Relaxed structures from a DFT study of Cl on O's site in amorphous Ga2O3

They can include metastable forms and reference structures, such as a clean host or a free molecule. Learned potentials proposed many of the starting structures, and made any amorphous part.

A periodic cell (1 Cl, 72 Ga and 107 O atoms, charge +1), relaxed in r2SCAN:
180
Lattice="12.8193 0 0 0 12.8193 0 0 0 12.8193" pbc="T T T"
O 3.683 8.007 0.035
Ga 8.278 9.359 0.059
O 12.007 9.714 0.144
Ga 11.23 3.963 0.259
O 2.894 12.621 0.315
O 8.035 3.871 0.431
Ga 1.671 1.108 0.641
O 1.686 9.855 0.643
Ga 6.247 1.731 0.674
O 10.246 2.434 0.68
Ga 1.446 4.516 0.705
O 8.19 11.119 0.706
O 5.765 12.805 0.651
O 10.504 12.298 0.959
Ga 4.507 6.704 1.052
O 0.444 7.346 1.054
Ga 3.121 10.973 1.147
O 8.658 7.99 1.157
O 2.017 2.82 1.316
O 0.139 0.322 1.394
Ga 11.419 6.895 1.373
Ga 11.257 1.121 1.644
O 11.049 5.124 1.703
Ga 8.59 2.688 1.845
O 5.791 7.939 1.787
Ga 0.218 9.159 1.859
O 4.837 10.69 2.001
Ga 7.437 7.148 2.106
Ga 9.072 11.975 2.175
Cl 6.248 5.104 2.26
O 6.771 2.236 2.37
O 3.438 6.263 2.421
O 12.123 2.733 2.466
O 0.988 4.927 2.469
O 11.412 8.264 2.546
Ga 5.588 12.324 2.558
O 4.403 1.045 2.785
O 9.631 1.006 2.876
O 12.413 10.588 2.886
O 2.371 11.451 2.894
Ga 1.133 2.946 2.966
Ga 0.583 12.155 3.014
O 1.533 8.377 3.124
Ga 5.411 9.299 3.053
O 7.353 12.137 3.07
O 9.131 3.757 3.212
Ga 1.514 6.512 3.33
O 1.681 1.093 3.397
Ga 11.012 3.958 3.386
Ga 5.255 2.476 3.544
O 9.528 10.79 3.539
O 8.137 6.668 3.704
Ga 10.966 9.583 3.797
Ga 3.189 0.006 3.979
Ga 4.3 5.753 3.984
O 7.064 9.33 3.974
O 4.199 3.871 4.204
O 4.103 9.066 4.253
Ga 8.646 5.047 4.446
O 12.486 0.111 4.507
Ga 2.272 9.376 4.462
Ga 7.89 10.958 4.493
O 4.882 12.062 4.453
O 10.507 5.319 4.668
Ga 9.733 1.303 4.776
O 1.259 3.189 4.809
O 2.575 5.83 4.757
O 11.056 2.653 4.867
Ga 8.175 8.064 4.912
O 10.016 8.254 4.922
O 5.324 6.764 5.088
O 0.288 6.894 5.052
O 5.792 1.985 5.246
Ga 0.913 1.344 5.255
O 1.535 10.774 5.276
O 11.596 10.101 5.532
Ga 2.752 3.943 5.616
Ga 5.859 0.196 5.686
O 2.511 0.485 5.747
O 7.401 4.825 5.73
O 8.446 2.154 5.761
Ga 11.51 6.409 5.777
Ga 11.761 11.896 5.84
O 7.464 12.189 5.825
O 10.086 12.667 5.929
Ga 4.476 8.299 5.965
O 2.577 8.375 6.147
Ga 6.536 3.294 6.309
Ga 1.702 6.763 6.321
O 8.568 9.958 6.266
Ga 11.579 3.233 6.506
O 7.473 7.565 6.538
Ga 10.364 9.204 6.62
O 12.281 4.885 6.745
O 5.508 9.757 6.669
Ga 6.201 6.114 6.823
O 0.043 1.93 6.859
O 3.233 2.756 7.072
O 2.314 5.106 7.077
Ga 1.472 10.77 7.056
O 5.256 4.464 7.158
O 10.78 7.419 7.218
Ga 8.757 11.727 7.244
O 4.944 0.145 7.328
O 0.094 12.067 7.31
Ga 3.221 0.942 7.391
Ga 7.169 9.212 7.42
Ga 8.812 2.06 7.549
O 4.856 7.313 7.523
Ga 5.091 11.165 7.811
O 10.317 3.087 7.877
O 3.077 11.13 7.917
O 7.203 2.804 7.982
O 10.347 10.568 7.995
O 0.806 6.905 8.086
Ga 0.519 5.072 8.311
O 7.14 11.069 8.268
O 8.891 0.409 8.358
Ga 3.454 4.17 8.364
O 0.54 9.862 8.446
Ga 0.125 1.102 8.492
O 6.77 5.809 8.777
O 1.981 0.828 8.875
Ga 11.922 11.035 8.903
Ga 10.785 6.824 8.968
Ga 6.428 4.027 9.114
Ga 4.189 7.354 9.178
O 7.45 8.759 9.21
O 11.633 0.059 9.264
O 1.638 4.014 9.306
O 11.667 5.214 9.336
Ga 0.809 8.248 9.343
O 2.773 8.511 9.391
O 4.747 3.274 9.525
O 3.625 5.676 9.62
Ga 3.095 10.284 9.576
O 4.942 10.501 9.583
O 12.415 2.506 9.741
Ga 10.882 3.544 9.668
Ga 9.979 0.492 9.839
O 9.232 6.724 9.921
O 11.729 8.133 9.856
Ga 7.231 7.092 10.034
Ga 6.824 10.361 10.039
O 9.666 2.226 10.322
O 5.357 7.68 10.544
Ga 2.286 0.21 10.647
O 1.958 11.227 10.687
O 4.112 0.613 10.83
Ga 1.022 3.085 10.831
O 7.284 3.759 10.755
O 12.043 10.868 10.832
O 6.644 12.002 11.011
Ga 4.34 2.433 11.091
O 0.995 8.485 11.25
O 9.533 12.24 11.217
Ga 3.482 5.186 11.355
O 1.234 1.34 11.619
O 2.846 3.446 11.55
O 10.145 4.351 11.557
Ga 9.382 6.062 11.628
Ga 11.257 8.575 11.582
Ga 8.689 2.896 11.733
O 9.714 9.615 11.748
O 7.554 6.299 11.829
O 6.803 9.413 11.789
Ga 0.739 10.274 11.832
Ga 5.012 8.917 11.889
Ga 4.974 12.143 11.911
O 4.168 10.532 12.199
Ga 7.971 12.397 12.199
O 0.103 3.925 12.344
Ga 6.593 4.647 12.274
Ga 10.747 11.171 12.257
O 10.796 6.971 12.432
O 5.4 2.931 12.491
O 4.954 5.54 12.46
O 2.179 5.854 12.479
O 7.94 1.36 12.707
Ga 1.833 7.711 12.703

A periodic cell (1 Cl, 72 Ga and 107 O atoms, charge +1), relaxed in HSE06:
180
Lattice="12.8193 0 0 0 12.8193 0 0 0 12.8193" pbc="T T T"
O 3.679 7.998 0.03
Ga 8.261 9.397 0.051
O 12.01 9.707 0.126
Ga 11.188 3.959 0.247
O 2.831 12.618 0.297
O 8.019 3.913 0.363
O 5.746 0.003 0.64
Ga 6.241 1.739 0.649
O 1.684 9.851 0.645
Ga 1.633 1.113 0.655
O 10.216 2.45 0.746
Ga 1.402 4.521 0.729
O 8.185 11.156 0.693
O 10.505 12.304 0.948
O 0.427 7.357 1.032
Ga 4.496 6.713 1.069
O 8.616 8.025 1.144
Ga 3.109 10.991 1.14
O 1.985 2.826 1.319
O 0.117 0.343 1.439
Ga 11.415 6.896 1.362
Ga 11.234 1.126 1.694
O 11.047 5.125 1.685
Ga 8.564 2.805 1.792
O 5.763 7.953 1.812
Ga 0.219 9.149 1.859
O 4.82 10.706 2.013
Ga 7.418 7.188 2.113
Cl 6.267 5.131 2.242
Ga 9.085 11.98 2.176
O 6.788 2.271 2.328
O 3.445 6.252 2.441
O 12.128 2.74 2.495
O 0.978 4.933 2.493
O 11.408 8.261 2.538
Ga 5.593 12.332 2.546
O 4.428 1.056 2.783
O 9.687 0.943 2.925
O 12.416 10.578 2.88
O 2.368 11.481 2.885
Ga 1.133 2.941 2.985
Ga 0.583 12.146 3.023
O 1.523 8.349 3.138
Ga 5.39 9.319 3.068
O 7.354 12.144 3.058
O 9.135 3.773 3.208
O 1.698 1.107 3.412
Ga 11.017 3.956 3.386
Ga 1.52 6.491 3.373
Ga 5.281 2.48 3.541
O 9.513 10.769 3.522
O 8.137 6.699 3.696
Ga 10.959 9.579 3.786
Ga 3.199 0.015 3.971
Ga 4.312 5.737 3.992
O 7.048 9.344 3.982
O 4.224 3.863 4.213
O 4.099 9.059 4.272
Ga 8.676 5.091 4.425
O 4.889 12.08 4.444
O 12.518 0.101 4.527
Ga 2.265 9.327 4.489
Ga 7.886 10.967 4.476
O 10.534 5.335 4.645
Ga 9.748 1.291 4.789
O 1.281 3.181 4.825
O 2.595 5.804 4.778
O 11.043 2.661 4.882
Ga 8.17 8.085 4.916
O 10.005 8.265 4.92
O 5.332 6.747 5.093
O 0.312 6.862 5.075
O 5.845 1.984 5.226
Ga 0.939 1.335 5.265
O 1.538 10.736 5.281
O 11.589 10.102 5.516
Ga 2.775 3.93 5.631
Ga 5.868 0.201 5.679
O 7.461 4.831 5.717
O 2.529 0.478 5.755
O 8.463 2.134 5.788
Ga 11.532 6.387 5.792
Ga 11.769 11.887 5.844
O 7.465 12.177 5.819
O 10.096 12.655 5.936
Ga 4.486 8.276 5.975
O 2.589 8.337 6.151
Ga 6.647 3.271 6.283
Ga 1.72 6.735 6.346
O 8.572 9.954 6.276
Ga 11.597 3.21 6.513
O 7.466 7.573 6.532
Ga 10.37 9.203 6.608
O 5.497 9.735 6.697
O 12.281 4.867 6.758
Ga 6.22 6.101 6.819
O 0.06 1.915 6.87
O 3.236 2.752 7.091
O 2.327 5.088 7.094
Ga 1.477 10.773 7.056
O 5.357 4.421 7.166
O 10.797 7.417 7.211
Ga 8.764 11.715 7.237
O 4.948 0.138 7.316
O 0.099 12.053 7.312
Ga 3.229 0.936 7.402
Ga 7.17 9.213 7.42
O 4.844 7.27 7.519
Ga 8.835 2.04 7.575
Ga 5.097 11.165 7.811
O 10.338 3.067 7.878
O 3.08 11.128 7.909
O 7.235 2.785 7.989
O 10.366 10.556 7.988
O 0.811 6.894 8.1
Ga 0.487 5.079 8.331
O 7.135 11.067 8.263
O 8.918 0.385 8.361
Ga 3.367 4.135 8.422
O 0.55 9.859 8.448
Ga 0.147 1.102 8.508
O 6.775 5.824 8.768
O 1.996 0.818 8.899
Ga 11.933 11.031 8.901
Ga 6.366 4.037 9.024
Ga 10.784 6.84 8.967
Ga 4.182 7.331 9.173
O 7.447 8.766 9.208
O 11.655 0.056 9.262
O 1.597 4.016 9.324
O 11.644 5.217 9.332
Ga 0.819 8.249 9.344
O 2.783 8.511 9.364
O 4.708 3.26 9.509
O 3.607 5.665 9.649
Ga 3.092 10.282 9.559
O 4.935 10.53 9.592
Ga 10.88 3.542 9.662
Ga 10.007 0.494 9.835
O 12.408 2.503 9.753
O 9.236 6.743 9.913
O 11.741 8.122 9.876
Ga 7.226 7.099 10.017
Ga 6.816 10.359 10.031
O 9.655 2.228 10.301
O 5.346 7.696 10.528
Ga 2.294 0.197 10.694
O 7.218 3.782 10.702
O 1.97 11.215 10.689
O 12.055 10.871 10.831
O 4.117 0.611 10.856
Ga 1.002 3.076 10.858
O 6.672 11.998 11.003
Ga 4.335 2.433 11.086
O 1.031 8.484 11.238
O 9.563 12.258 11.216
Ga 3.459 5.18 11.384
O 2.834 3.437 11.539
O 10.121 4.346 11.538
O 1.217 1.336 11.628
Ga 8.609 2.917 11.646
Ga 9.369 6.064 11.609
Ga 11.23 8.58 11.585
O 7.545 6.309 11.792
O 6.787 9.422 11.783
O 9.709 9.639 11.756
Ga 0.744 10.257 11.825
Ga 4.998 8.917 11.88
Ga 5.011 12.128 11.889
Ga 6.564 4.676 12.226
O 4.181 10.541 12.214
Ga 8.001 12.422 12.177
Ga 10.763 11.179 12.257
O 0.073 3.92 12.357
O 10.759 6.981 12.434
O 5.391 2.944 12.477
O 4.934 5.552 12.47
O 2.159 5.842 12.504
O 7.91 1.392 12.632
Ga 1.829 7.707 12.703

A periodic cell (72 Ga and 108 O atoms), relaxed in r2SCAN:
180
Lattice="12.8193 0 0 0 12.8193 0 0 0 12.8193" pbc="T T T"
O 3.837 7.947 0.149
Ga 8.342 9.368 0.117
O 12.079 9.674 0.123
O 10.576 2.287 0.263
Ga 11.402 3.913 0.264
O 2.886 12.626 0.322
O 8.173 3.93 0.368
O 5.768 0.08 0.73
Ga 1.686 1.136 0.684
Ga 6.416 1.777 0.692
O 1.758 9.816 0.658
O 8.195 11.133 0.741
Ga 1.581 4.585 0.781
O 10.544 12.233 0.873
O 0.488 7.328 1.032
Ga 4.823 6.568 1.064
Ga 3.155 10.985 1.159
O 8.776 8.075 1.278
O 0.154 0.338 1.414
O 2.036 2.848 1.391
Ga 11.451 6.867 1.355
Ga 11.23 1.101 1.547
O 10.992 5.101 1.679
O 6.627 5.522 1.714
O 5.898 8.003 1.801
Ga 0.25 9.139 1.843
O 4.855 10.725 2.039
Ga 7.643 4.03 2.086
Ga 7.518 7.108 2.069
Ga 9.152 11.984 2.177
O 3.706 5.958 2.307
O 6.444 2.65 2.355
O 12.07 2.793 2.39
O 0.97 4.975 2.511
O 11.496 8.191 2.589
Ga 5.606 12.345 2.601
O 9.912 0.788 2.934
O 4.34 1.002 2.853
O 12.422 10.565 2.87
O 2.361 11.438 2.901
Ga 1.058 2.954 2.991
Ga 5.447 9.303 3.047
Ga 0.562 12.161 3.012
O 1.566 8.358 3.123
O 7.392 12.229 3.088
O 8.954 3.88 3.308
Ga 10.886 3.941 3.332
O 1.66 1.095 3.43
Ga 1.297 6.544 3.465
O 9.521 10.731 3.518
Ga 5.052 2.492 3.594
O 8.043 6.644 3.775
Ga 10.97 9.546 3.785
Ga 4.254 5.806 4.014
O 7.05 9.395 4.036
Ga 3.173 12.766 4.031
O 4.13 9.054 4.245
O 4.156 3.916 4.324
Ga 2.308 9.388 4.442
Ga 7.911 11.008 4.484
O 4.904 12.049 4.499
O 12.516 0.075 4.554
Ga 9.827 1.233 4.744
Ga 8.679 5.141 4.657
O 10.528 5.325 4.707
O 2.543 5.944 4.731
O 11.076 2.681 4.822
O 1.253 3.193 4.834
Ga 8.148 8.103 4.903
O 9.992 8.249 4.921
O 5.325 6.772 5.109
O 0.274 6.95 5.101
O 5.796 2.008 5.24
Ga 0.927 1.325 5.277
O 1.61 10.792 5.283
O 11.64 10.049 5.516
Ga 5.886 0.221 5.698
O 8.532 2.105 5.701
Ga 2.748 3.908 5.672
O 2.537 0.499 5.778
Ga 11.533 6.383 5.834
O 7.479 12.193 5.849
O 7.394 4.833 5.867
Ga 11.804 11.838 5.868
O 10.13 12.604 5.941
Ga 4.51 8.336 5.979
O 2.603 8.422 6.169
O 8.608 9.977 6.3
Ga 6.4 3.335 6.356
Ga 1.753 6.799 6.354
Ga 11.596 3.232 6.485
O 7.487 7.588 6.551
Ga 10.383 9.202 6.616
O 12.341 4.871 6.737
O 5.541 9.784 6.693
O 0.042 1.913 6.875
Ga 6.206 6.142 6.862
O 3.25 2.735 7.125
O 5.158 4.526 7.119
O 2.343 5.114 7.064
Ga 1.538 10.742 7.068
O 10.821 7.427 7.228
Ga 8.805 11.738 7.242
O 0.146 12.026 7.322
O 4.991 0.18 7.355
Ga 3.237 0.911 7.443
Ga 7.209 9.237 7.438
Ga 8.833 2.082 7.487
O 4.888 7.351 7.54
Ga 5.165 11.202 7.84
O 7.207 2.813 7.944
O 10.337 3.116 7.861
O 3.125 11.187 7.929
O 10.419 10.56 7.999
O 0.849 6.902 8.096
O 8.921 0.437 8.325
Ga 0.587 5.053 8.315
O 7.182 11.085 8.302
Ga 3.559 4.198 8.366
Ga 0.169 1.152 8.546
O 0.607 9.842 8.461
O 6.777 5.802 8.794
O 2.011 0.825 8.932
Ga 11.997 11.046 8.89
Ga 10.884 6.827 8.974
Ga 6.605 4.002 9.215
Ga 4.249 7.383 9.209
O 7.511 8.775 9.223
O 11.681 0.071 9.261
O 1.72 4.011 9.31
O 11.74 5.207 9.312
O 2.84 8.552 9.326
Ga 0.901 8.239 9.373
O 4.87 3.325 9.55
O 3.641 5.713 9.612
Ga 3.151 10.317 9.583
O 4.99 10.532 9.601
Ga 10.914 3.553 9.687
Ga 10.012 0.508 9.803
O 12.477 2.547 9.768
O 9.308 6.697 9.865
O 11.826 8.112 9.9
Ga 7.293 7.11 10.028
Ga 6.857 10.358 10.079
O 9.697 2.225 10.289
O 5.415 7.738 10.555
Ga 2.339 0.224 10.729
O 2.022 11.233 10.719
O 7.536 3.787 10.762
O 12.125 10.861 10.82
O 4.171 0.623 10.871
Ga 1.104 3.125 10.864
Ga 4.453 2.443 11.1
O 6.683 11.996 11.061
O 9.56 12.191 11.132
Ga 3.562 5.184 11.345
O 1.165 8.462 11.264
O 10.3 4.35 11.536
O 2.95 3.438 11.559
Ga 9.463 6.003 11.562
Ga 11.282 8.551 11.601
O 1.276 1.378 11.659
O 7.662 6.374 11.788
O 6.871 9.41 11.828
O 9.758 9.609 11.76
Ga 0.809 10.228 11.829
Ga 8.997 2.763 11.931
Ga 5.085 8.908 11.984
Ga 5.04 12.171 11.979
Ga 6.736 4.693 12.189
Ga 10.806 11.168 12.187
Ga 8.062 12.378 12.196
O 5.084 5.534 12.332
O 4.238 10.546 12.251
O 5.578 2.936 12.434
O 0.266 4.029 12.361
O 10.814 6.96 12.431
O 2.295 5.865 12.495
O 8.022 1.314 12.709
Ga 1.977 7.711 12.771

A periodic cell (1 Cl, 72 Ga and 107 O atoms, charge -1), relaxed in r2SCAN:
180
Lattice="12.8193 0 0 0 12.8193 0 0 0 12.8193" pbc="T T T"
O 3.687 8.007 0.03
Ga 8.287 9.373 0.061
O 12.026 9.732 0.147
Ga 11.207 3.929 0.272
O 2.857 12.618 0.275
O 8.097 3.804 0.516
Ga 6.28 1.715 0.641
O 1.703 9.873 0.645
O 8.226 11.175 0.641
O 5.788 12.76 0.617
Ga 1.68 1.13 0.674
O 10.283 2.378 0.707
Ga 1.451 4.519 0.726
O 0.474 7.328 1.04
O 10.539 12.284 0.978
Ga 4.504 6.732 1.11
Ga 3.148 10.987 1.138
Ga 11.432 6.888 1.328
O 0.166 0.327 1.441
O 2.008 2.833 1.356
O 8.647 8.27 1.396
Ga 11.283 1.103 1.692
O 11.028 5.128 1.681
Ga 7.529 6.86 1.684
O 5.802 7.855 1.833
Ga 0.242 9.157 1.849
Ga 8.617 2.598 1.885
O 4.834 10.692 2.015
Ga 9.065 11.96 2.162
O 6.915 1.937 2.341
O 3.422 6.2 2.442
O 12.128 2.742 2.511
O 0.968 4.936 2.485
O 11.461 8.228 2.535
Ga 5.613 12.352 2.533
O 4.415 1.082 2.769
Cl 6.007 4.532 2.78
O 9.673 0.961 2.919
O 12.412 10.574 2.873
O 2.386 11.503 2.883
Ga 1.135 2.982 3.024
Ga 5.438 9.247 3.014
Ga 0.591 12.126 3.034
O 1.562 8.398 3.097
O 7.354 12.06 3.056
O 9.131 3.677 3.261
Ga 1.529 6.535 3.301
Ga 10.992 3.943 3.41
O 1.689 1.143 3.45
Ga 5.204 2.549 3.543
O 7.995 6.542 3.53
O 9.535 10.802 3.536
Ga 10.919 9.547 3.74
Ga 3.201 0.064 3.974
Ga 4.221 5.62 4.042
O 7.009 9.351 4.029
O 4.117 9.066 4.241
O 3.878 3.747 4.323
Ga 8.562 5.023 4.395
Ga 2.298 9.382 4.449
O 12.481 0.084 4.511
Ga 7.89 10.94 4.504
O 4.875 12.116 4.451
O 10.457 5.321 4.64
Ga 8.076 7.951 4.698
Ga 9.699 1.305 4.815
O 2.5 5.896 4.775
O 9.897 8.263 4.838
O 11.033 2.636 4.908
O 1.103 3.195 4.888
O 0.246 6.954 5.027
O 5.242 6.703 5.111
O 5.794 2.047 5.246
O 1.517 10.769 5.245
Ga 0.875 1.321 5.283
O 11.563 10.058 5.479
Ga 5.86 0.253 5.668
Ga 2.637 3.854 5.72
Ga 11.496 6.389 5.716
O 2.486 0.482 5.777
O 8.424 2.147 5.833
O 7.418 4.827 5.795
Ga 11.733 11.847 5.822
O 7.456 12.23 5.803
Ga 4.463 8.282 5.949
O 10.08 12.658 5.939
O 2.562 8.406 6.156
Ga 1.672 6.787 6.289
O 8.568 10.031 6.263
Ga 6.505 3.321 6.386
O 7.44 7.579 6.421
Ga 11.591 3.234 6.522
Ga 10.299 9.195 6.547
O 5.485 9.763 6.647
O 12.277 4.898 6.734
Ga 6.172 6.114 6.795
O 0.022 1.907 6.913
Ga 1.47 10.769 7.027
O 5.174 4.475 7.132
O 2.293 5.108 7.103
O 10.798 7.437 7.121
O 3.173 2.711 7.176
Ga 8.749 11.762 7.233
O 4.944 0.166 7.321
Ga 7.168 9.218 7.318
O 0.063 12.025 7.289
Ga 3.187 0.887 7.44
O 4.85 7.333 7.535
Ga 8.805 2.118 7.615
Ga 5.116 11.183 7.786
O 10.334 3.123 7.902
O 3.072 11.161 7.892
O 10.361 10.554 7.964
O 7.215 2.896 8.079
O 0.793 6.915 8.069
O 7.12 11.095 8.234
Ga 0.58 5.059 8.286
O 8.899 0.435 8.369
Ga 3.513 4.161 8.393
O 0.581 9.868 8.446
Ga 0.122 1.132 8.564
O 6.745 5.829 8.729
Ga 10.913 6.814 8.843
O 1.948 0.781 8.931
Ga 11.923 11.026 8.873
O 7.494 8.785 9.117
Ga 4.204 7.333 9.2
O 11.639 0.054 9.283
O 1.65 3.977 9.303
Ga 6.474 4.091 9.29
O 11.756 5.214 9.336
Ga 0.836 8.253 9.332
O 2.787 8.506 9.401
Ga 3.094 10.291 9.542
O 4.938 10.493 9.548
O 4.803 3.272 9.573
Ga 10.885 3.584 9.699
O 3.657 5.655 9.683
O 9.319 6.596 9.67
Ga 9.992 0.551 9.849
O 12.388 2.505 9.818
O 11.75 8.144 9.8
Ga 7.305 7.13 9.91
Ga 6.824 10.35 9.993
O 9.58 2.291 10.284
O 5.398 7.698 10.527
Ga 2.285 0.19 10.728
O 1.957 11.204 10.685
O 4.114 0.568 10.785
O 12.039 10.802 10.81
Ga 1.038 3.108 10.858
O 6.659 12.004 10.93
O 7.263 4.08 10.956
Ga 4.354 2.389 11.121
O 9.579 12.26 11.199
O 0.983 8.466 11.252
Ga 3.62 5.133 11.438
Ga 9.543 6.122 11.42
O 2.853 3.433 11.544
O 10.176 4.367 11.539
Ga 11.302 8.646 11.523
O 1.222 1.352 11.653
Ga 8.569 2.972 11.704
O 7.791 6.643 11.67
O 9.722 9.627 11.722
O 6.813 9.465 11.766
Ga 0.76 10.267 11.841
Ga 5.036 8.91 11.888
Ga 5.018 12.126 11.871
Ga 7.979 12.409 12.122
O 4.184 10.53 12.183
Ga 10.743 11.179 12.266
O 0.1 3.939 12.369
O 10.851 7.029 12.37
O 7.887 1.373 12.501
O 2.236 5.819 12.489
O 5.251 2.823 12.589
O 5.042 5.551 12.578
Ga 6.933 5.204 12.7
Ga 1.854 7.665 12.673

A periodic cell (1 Cl, 72 Ga and 107 O atoms, charge -1), relaxed in HSE06:
180
Lattice="12.8193 0 0 0 12.8193 0 0 0 12.8193" pbc="T T T"
O 3.685 7.993 0.023
Ga 8.273 9.418 0.068
O 12.036 9.731 0.131
O 2.79 12.61 0.247
Ga 11.179 3.933 0.254
O 8.111 3.848 0.448
Ga 6.278 1.71 0.626
O 1.706 9.867 0.647
O 8.215 11.22 0.633
O 5.758 12.77 0.616
Ga 1.641 1.135 0.675
O 10.269 2.39 0.747
Ga 1.422 4.516 0.736
O 0.467 7.337 1.023
O 10.539 12.29 0.972
Ga 4.498 6.733 1.124
Ga 3.139 11.001 1.128
Ga 11.436 6.89 1.314
O 1.978 2.831 1.357
O 8.601 8.302 1.393
O 0.147 0.349 1.479
Ga 11.263 1.108 1.729
O 11.035 5.132 1.661
Ga 7.5 6.886 1.685
Ga 8.612 2.676 1.833
Ga 0.245 9.148 1.845
O 5.772 7.869 1.856
O 4.815 10.707 2.032
Ga 9.067 11.976 2.166
O 6.972 1.943 2.29
O 12.123 2.75 2.535
O 0.968 4.937 2.495
O 3.429 6.195 2.46
O 11.453 8.23 2.519
Ga 5.616 12.357 2.528
O 4.439 1.097 2.774
Cl 6.003 4.502 2.774
O 12.415 10.564 2.864
O 2.381 11.539 2.866
O 9.711 0.923 2.951
Ga 1.125 2.976 3.035
Ga 5.42 9.264 3.027
Ga 0.586 12.114 3.037
O 1.55 8.371 3.111
O 7.352 12.066 3.055
O 9.133 3.696 3.246
Ga 1.53 6.516 3.328
Ga 10.988 3.942 3.416
O 1.706 1.163 3.469
O 7.982 6.553 3.528
O 9.521 10.79 3.518
Ga 5.186 2.559 3.57
Ga 10.907 9.543 3.725
Ga 3.204 0.068 3.97
O 6.994 9.364 4.038
Ga 4.222 5.615 4.053
O 4.112 9.058 4.258
O 3.891 3.752 4.357
Ga 8.57 5.043 4.382
O 4.876 12.133 4.446
O 12.508 0.072 4.523
Ga 2.291 9.334 4.473
Ga 7.89 10.944 4.495
O 10.465 5.327 4.633
Ga 8.064 7.963 4.694
Ga 9.706 1.296 4.821
O 2.502 5.873 4.791
O 9.878 8.276 4.829
O 11.019 2.643 4.92
O 1.107 3.189 4.9
O 0.256 6.926 5.044
O 5.238 6.686 5.125
O 5.818 2.045 5.245
O 1.526 10.737 5.244
Ga 0.894 1.312 5.291
O 11.553 10.057 5.458
Ga 5.864 0.251 5.668
Ga 2.629 3.855 5.733
Ga 11.511 6.361 5.734
O 2.495 0.472 5.786
O 8.432 2.131 5.843
O 7.434 4.826 5.781
Ga 11.734 11.838 5.82
O 7.454 12.219 5.802
O 10.084 12.646 5.936
Ga 4.47 8.268 5.962
O 2.571 8.372 6.16
Ga 1.676 6.768 6.306
O 8.569 10.03 6.272
Ga 6.551 3.312 6.377
O 7.43 7.587 6.412
Ga 11.605 3.212 6.529
Ga 10.301 9.194 6.531
O 12.286 4.878 6.743
O 5.478 9.75 6.669
Ga 6.182 6.107 6.8
O 0.033 1.89 6.92
Ga 1.475 10.775 7.023
O 2.299 5.102 7.12
O 10.806 7.434 7.112
O 3.164 2.711 7.183
O 5.228 4.451 7.177
Ga 8.754 11.756 7.228
O 4.941 0.158 7.315
Ga 7.169 9.219 7.316
O 0.062 12.007 7.282
Ga 3.191 0.888 7.449
O 4.846 7.311 7.54
Ga 8.818 2.107 7.622
Ga 5.12 11.183 7.791
O 10.346 3.11 7.9
O 3.076 11.15 7.884
O 10.379 10.546 7.952
O 7.234 2.886 8.075
O 0.793 6.91 8.078
O 7.117 11.092 8.233
Ga 0.57 5.063 8.301
O 8.925 0.424 8.366
Ga 3.487 4.144 8.418
O 0.595 9.868 8.447
Ga 0.149 1.137 8.58
O 6.768 5.841 8.716
Ga 10.915 6.834 8.842
Ga 11.934 11.024 8.866
O 1.966 0.769 8.951
O 7.488 8.788 9.114
Ga 6.432 4.099 9.229
Ga 4.204 7.32 9.204
O 11.664 0.054 9.278
O 1.64 3.99 9.319
O 11.741 5.223 9.323
Ga 0.844 8.256 9.332
O 2.796 8.501 9.386
Ga 3.089 10.286 9.527
O 4.783 3.248 9.561
O 4.932 10.515 9.558
Ga 10.889 3.589 9.691
O 3.672 5.643 9.703
O 9.329 6.635 9.675
Ga 10.022 0.56 9.838
O 12.394 2.515 9.812
O 11.761 8.144 9.815
Ga 7.309 7.132 9.902
Ga 6.817 10.341 9.988
O 9.59 2.296 10.273
O 5.397 7.711 10.519
O 1.969 11.191 10.687
Ga 2.299 0.174 10.777
O 4.123 0.563 10.813
O 12.048 10.801 10.806
Ga 1.034 3.105 10.87
O 7.216 4.089 10.904
O 6.687 11.99 10.928
Ga 4.36 2.386 11.123
O 1.013 8.461 11.243
O 9.616 12.286 11.197
Ga 9.541 6.125 11.412
O 2.853 3.423 11.54
O 10.177 4.374 11.512
Ga 3.609 5.122 11.457
Ga 11.279 8.662 11.521
Ga 8.508 2.99 11.631
O 1.208 1.352 11.651
O 7.788 6.626 11.652
O 9.72 9.658 11.742
O 6.806 9.463 11.765
Ga 0.769 10.248 11.834
Ga 5.03 8.908 11.888
Ga 5.054 12.109 11.855
Ga 8.015 12.434 12.093
O 4.2 10.534 12.2
Ga 10.763 11.192 12.267
O 7.853 1.396 12.429
O 0.082 3.932 12.373
O 10.824 7.049 12.371
O 2.224 5.805 12.504
O 5.252 2.827 12.586
O 5.025 5.554 12.588
Ga 6.915 5.23 12.69
Ga 1.854 7.655 12.669
